Relaxed structures: R-3m BaNiF6(10-10) on Fd-3m Lu2Ti2O7(100)

1 cell of BaNiF6(10-10) on 1 of Lu2Ti2O7(100), with [1-210] along [011]; the film is strained by +1.6% and −3.0% in the plane and +1.3% along its normal. The learned potential PET-MAD placed the film on the substrate, for up to three pairs of terminations. DFT then relaxed up to 6 Å on each side of the interface, with the rest of the substrate held and the rest of the film rigid, and the same atoms of each slab alone.

The interface (9 Ba, 54 F, 16 Lu, 9 Ni, 56 O and 16 Ti atoms), relaxed in r2SCAN+rVV10:
160
Lattice="7.0265 0 0 0 7.0265 0 0 0 56" pbc="T T F"
O 5.327 2.233 6.762
Ti 5.226 3.566 7.949
Lu 5.542 0.495 8.073
O 6.203 5.16 8.38
O 3.625 4.047 8.621
O 3.726 0.233 8.997
O 1.24 2.646 9.054
O 5.452 2.341 9.277
O 0.018 0.213 9.562
Lu 3.162 2.167 9.845
Ti 6.925 5.449 10.17
Ti 0.147 2.038 10.301
Lu 3.471 5.583 10.294
O 7.019 3.738 11.226
O 5.481 5.717 11.202
O 1.487 5.775 11.158
O 3.498 3.651 11.434
O 1.588 1.591 11.451
O 5.718 1.524 11.627
O 3.51 6.974 12.109
Ti 1.77 0.03 12.713
Ti 5.303 0.12 12.711
Lu 5.262 3.48 12.69
Lu 1.813 3.494 12.777
O 0 0 13.554
O 2.046 1.467 13.963
O 4.981 1.467 13.963
O 0 3.513 13.963
O 2.046 5.559 13.963
O 4.981 5.559 13.963
O 3.513 3.513 14.372
Lu 0 1.757 15.205
Ti 3.513 1.757 15.205
Lu 0 5.27 15.205
Ti 3.513 5.27 15.205
O 3.513 0 16.038
O 0 0 16.447
O 2.046 2.046 16.447
O 4.981 2.046 16.447
O 2.046 4.981 16.447
O 4.981 4.981 16.447
O 0 3.513 16.856
Lu 1.757 0 17.689
Lu 5.27 0 17.689
Ti 1.757 3.513 17.689
Ti 5.27 3.513 17.689
O 3.513 3.513 18.522
O 3.513 0 18.931
O 1.467 2.046 18.931
O 5.559 2.046 18.931
O 1.467 4.981 18.931
O 5.559 4.981 18.931
O 0 0 19.341
Ti 0 1.757 20.174
Lu 3.513 1.757 20.174
Ti 0 5.27 20.174
Lu 3.513 5.27 20.174
O 0 3.513 21.006
O 1.467 1.467 21.416
O 5.559 1.467 21.416
O 3.513 3.513 21.416
O 1.467 5.559 21.416
O 5.559 5.559 21.416
O 3.513 0 21.825
Lu 5.314 3.591 22.614
Ti 5.28 0 22.679
Lu 1.772 3.536 22.703
Ti 1.783 6.908 22.665
O -0.001 0.039 23.286
O 2.146 5.501 23.782
O 7.019 3.444 23.899
O 5.077 5.479 23.914
O 1.957 1.421 24.017
O 5.035 1.313 24.173
O 3.546 3.369 24.163
Lu 7.022 1.526 25.021
Ti 3.385 1.643 25.109
Ti 3.66 5.076 25.157
Lu 6.752 4.992 25.429
O 3.448 6.894 25.786
O 1.976 4.74 26.189
O 0.258 6.89 26.262
O 4.86 4.604 26.351
O 2.558 2.019 26.726
O 0.019 3.086 26.655
Lu 1.972 6.7 27.397
Ti 1.559 3.486 27.457
O 1.479 4.941 28.603
F 0.869 0.922 28.959
F 2.611 2.707 29.178
F 3.135 0.149 29.382
Ni 2.06 1.353 30.239
F 0.889 2.483 30.987
Ba 2.361 4.762 30.96
F 1.495 0.123 31.387
F 3.32 1.865 31.388
F 5.729 6.524 31.384
F 4.705 4.263 31.907
F 0.063 4.524 32.196
Ba 5.754 1.91 32.792
Ni 5.713 5.453 32.785
F 4.274 6.383 33.337
F 2.303 4.153 33.552
F 6.796 6.588 33.635
F 1.01 2.021 34.184
F 3.452 1.965 34.228
F 5.67 4.361 34.196
Ni 2.243 3.057 34.952
Ba 2.193 6.592 35.041
F 5.761 1.776 35.643
F 3.48 4.081 35.672
F 1.043 4.155 35.69
F 6.922 6.642 36.336
F 2.203 1.994 36.383
F 4.485 6.712 36.354
Ni 5.739 0.714 37.072
Ba 5.741 4.229 37.073
F 6.993 1.739 37.792
F 4.556 1.813 37.809
F 2.248 6.46 37.762
F 3.409 4.3 38.455
F 0.972 4.37 38.473
F 5.716 6.679 38.502
Ba 2.228 1.886 39.193
Ni 2.225 5.398 39.191
F 5.761 4.118 39.881
F 3.48 6.423 39.911
F 1.043 6.497 39.928
F 4.485 2.028 40.593
F 6.922 1.958 40.574
F 2.203 4.336 40.621
Ni 5.739 3.056 41.31
Ba 5.741 6.571 41.312
F 2.248 1.776 42
F 6.993 4.081 42.03
F 4.556 4.155 42.047
F 5.716 1.994 42.74
F 3.409 6.642 42.694
F 0.972 6.712 42.712
Ni 2.231 0.712 43.43
Ba 2.229 4.212 43.437
F 3.473 1.762 44.139
F 1.034 1.786 44.194
F 5.583 6.574 44.206
F 6.846 4.429 44.686
F 2.257 6.655 44.846
F 4.404 4.425 45.004
Ba 5.752 1.987 45.57
Ni 5.726 5.456 45.598
F 7.016 6.496 46.228
F 1.969 3.944 46.306
F 4.617 6.505 46.517
F 3.357 1.852 46.918
F 5.899 4.361 46.965
F 0.845 1.836 47.256
Ba 2.225 6.389 47.585
Ni 2.192 2.921 47.781
F 3.495 3.998 48.271
F 1.097 4.003 48.636
F 2.391 1.851 49.171

The strained slab of R-3m BaNiF6(10-10) alone (9 Ba, 54 F and 9 Ni atoms), relaxed in r2SCAN+rVV10:
72
Lattice="7.0265 0 0 0 7.0265 0 0 0 33.6" pbc="T T F"
F 2.349 1.897 6.877
F 1.083 6.748 7.428
F 3.485 6.766 7.718
Ni 2.194 0.806 8.256
Ba 2.221 4.36 8.405
F 0.865 1.889 8.825
F 5.863 6.393 9.043
F 3.361 1.889 9.099
F 4.593 4.249 9.521
F 7.007 4.26 9.735
F 2.028 6.781 9.714
Ba 5.723 1.748 10.42
Ni 5.732 5.295 10.403
F 4.431 6.316 11.044
F 2.277 4.076 11.147
F 6.869 6.332 11.275
F 0.994 1.97 11.823
F 5.639 4.173 11.791
F 3.436 1.915 11.864
Ba 2.205 6.527 12.539
Ni 2.229 3.003 12.567
F 5.753 1.723 13.252
F 3.472 4.028 13.281
F 1.036 4.102 13.299
F 6.915 6.589 13.945
F 2.195 1.941 13.992
F 4.477 6.659 13.963
Ni 5.731 0.661 14.681
Ba 5.733 4.175 14.682
F 6.986 1.686 15.4
F 4.549 1.76 15.418
F 2.24 6.407 15.371
F 3.402 4.247 16.064
F 0.964 4.317 16.082
F 5.709 6.625 16.111
Ba 2.22 1.833 16.801
Ni 2.218 5.345 16.8
F 5.753 4.065 17.49
F 1.036 6.444 17.537
F 3.472 6.37 17.52
F 6.915 1.904 18.183
F 4.477 1.974 18.201
F 2.195 4.283 18.23
Ni 5.731 3.003 18.919
Ba 5.733 6.518 18.921
F 2.24 1.723 19.609
F 6.986 4.028 19.639
F 4.549 4.102 19.656
F 5.709 1.941 20.349
F 3.402 6.589 20.302
F 0.964 6.659 20.321
Ni 2.223 0.659 21.039
Ba 2.221 4.159 21.046
F 3.466 1.709 21.748
F 1.026 1.732 21.802
F 5.576 6.521 21.815
F 6.838 4.376 22.295
F 2.249 6.602 22.455
F 4.397 4.372 22.613
Ba 5.744 1.934 23.179
Ni 5.719 5.403 23.207
F 7.008 6.443 23.837
F 1.962 3.891 23.914
F 4.61 6.452 24.126
F 3.349 1.798 24.527
F 5.892 4.308 24.574
F 0.838 1.783 24.865
Ba 2.218 6.336 25.194
Ni 2.184 2.868 25.389
F 3.488 3.944 25.88
F 1.09 3.95 26.245
F 2.383 1.798 26.78

The interface (9 Ba, 54 F, 16 Lu, 9 Ni, 56 O and 16 Ti atoms), relaxed in r2SCAN+rVV10:
160
Lattice="7.0265 0 0 0 7.0265 0 0 0 56" pbc="T T F"
O 4.75 1.929 7.363
O 4.758 5.097 7.365
Ti 4.697 3.513 8.249
Lu 5.204 0.005 8.3
O 3.217 3.514 9.447
O 5.637 2.237 9.642
O 5.636 4.782 9.646
O 3.661 0.001 9.657
O 6.994 7.024 9.991
Lu 3.578 1.779 10.785
Lu 3.577 5.252 10.785
Ti 6.825 1.707 10.869
Ti 6.823 5.31 10.871
O 0.046 3.511 11.673
O 1.541 1.456 11.846
O 1.54 5.573 11.846
O 5.525 1.45 12.093
O 3.549 3.514 12.134
O 5.524 5.577 12.093
O 3.53 0 12.63
Lu 1.743 3.51 13.236
Ti 1.794 7.024 13.195
Lu 5.252 3.514 13.343
Ti 5.277 0 13.426
O 0 0 14.134
O 2.046 1.467 14.543
O 4.981 1.467 14.543
O 0 3.513 14.543
O 2.046 5.559 14.543
O 4.981 5.559 14.543
O 3.513 3.513 14.953
Lu 0 1.757 15.786
Ti 3.513 1.757 15.786
Lu 0 5.27 15.786
Ti 3.513 5.27 15.786
O 3.513 0 16.618
O 0 0 17.028
O 2.046 2.046 17.028
O 4.981 2.046 17.028
O 2.046 4.981 17.028
O 4.981 4.981 17.028
O 0 3.513 17.437
Lu 1.757 0 18.27
Lu 5.27 0 18.27
Ti 1.757 3.513 18.27
Ti 5.27 3.513 18.27
O 3.513 3.513 19.103
O 3.513 0 19.512
O 1.467 2.046 19.512
O 5.559 2.046 19.512
O 1.467 4.981 19.512
O 5.559 4.981 19.512
O 0 0 19.921
Ti 0 1.757 20.754
Lu 3.513 1.757 20.754
Ti 0 5.27 20.754
Lu 3.513 5.27 20.754
O 0 3.513 21.587
O 1.467 1.467 21.996
O 5.559 1.467 21.996
O 3.513 3.513 21.996
O 1.467 5.559 21.996
O 5.559 5.559 21.996
O 3.513 0 22.405
Ti 1.75 0.013 23.176
Lu 1.758 3.515 23.218
Lu 5.248 3.478 23.265
Ti 5.242 6.937 23.312
O 7.02 0.002 23.864
O 0.012 3.476 24.319
O 1.972 5.548 24.47
O 1.94 1.499 24.593
O 5.039 1.519 24.611
O 5.06 5.53 24.634
O 3.492 3.551 24.725
Lu 6.978 1.604 25.558
Ti 3.438 1.808 25.693
Lu 0.075 5.182 25.662
Ti 3.292 5.296 25.74
O 3.522 0.005 26.198
O 0.042 6.944 26.761
O 6.944 3.311 26.886
O 1.968 5 26.984
O 3.154 2.597 27.269
Ti 1.353 3.306 28.07
F 4.742 4.758 28.313
Lu 1.166 6.58 28.521
O 1.159 1.674 28.735
F 3.372 6.845 28.996
F 5.941 6.847 29.219
O 0.964 4.528 29.322
Ba 4.647 2.225 29.84
Ni 4.607 5.751 29.794
F 3.317 4.652 30.344
F 5.723 4.663 30.628
F 1.177 6.859 30.711
F 4.468 6.794 31.234
F 6.897 2.049 31.268
F 2.35 2.063 31.347
Ba 1.081 4.496 32.033
Ni 1.091 1.021 32.06
F 4.601 2.347 32.727
F 6.86 7.001 32.741
F 2.279 7.019 32.865
F 1.026 2.116 33.448
F 5.836 4.444 33.441
F 3.402 4.484 33.408
Ni 4.595 3.405 34.155
Ba 4.606 6.914 34.153
F 1.061 4.685 34.842
F 5.779 2.306 34.889
F 3.342 2.38 34.872
F 6.926 6.846 35.535
F 4.62 4.467 35.582
F 2.337 6.776 35.553
Ba 1.081 2.233 36.272
Ni 1.083 5.747 36.271
F 4.574 0.001 36.961
F 2.266 4.648 37.008
F 6.856 4.722 36.991
F 5.851 2.091 37.672
F 3.413 2.162 37.654
F 1.106 6.809 37.701
Ni 4.597 1.063 38.39
Ba 4.595 4.575 38.392
F 3.342 0.038 39.11
F 1.061 2.343 39.08
F 5.779 6.99 39.127
F 4.62 2.125 39.82
F 2.337 4.434 39.792
F 6.926 4.504 39.773
Ni 1.083 3.405 40.509
Ba 1.081 6.917 40.511
F 2.266 2.306 41.247
F 6.856 2.38 41.229
F 4.574 4.685 41.199
F 1.106 4.467 41.939
F 3.413 6.846 41.893
F 5.851 6.776 41.911
Ba 4.593 2.249 42.636
Ni 4.591 5.749 42.629
F 3.349 4.699 43.338
F 5.788 4.676 43.393
F 1.239 6.914 43.406
F 7.003 2.032 43.885
F 4.565 6.832 44.045
F 2.418 2.036 44.203
Ni 1.096 1.005 44.797
Ba 1.071 4.474 44.769
F 6.833 6.992 45.427
F 4.853 2.517 45.505
F 2.205 6.983 45.716
F 3.466 4.61 46.117
F 0.923 2.1 46.164
F 5.977 4.625 46.455
Ba 4.597 0.072 46.784
Ni 4.63 3.54 46.98
F 3.327 2.463 47.47
F 5.725 2.458 47.836
F 4.431 4.61 48.37
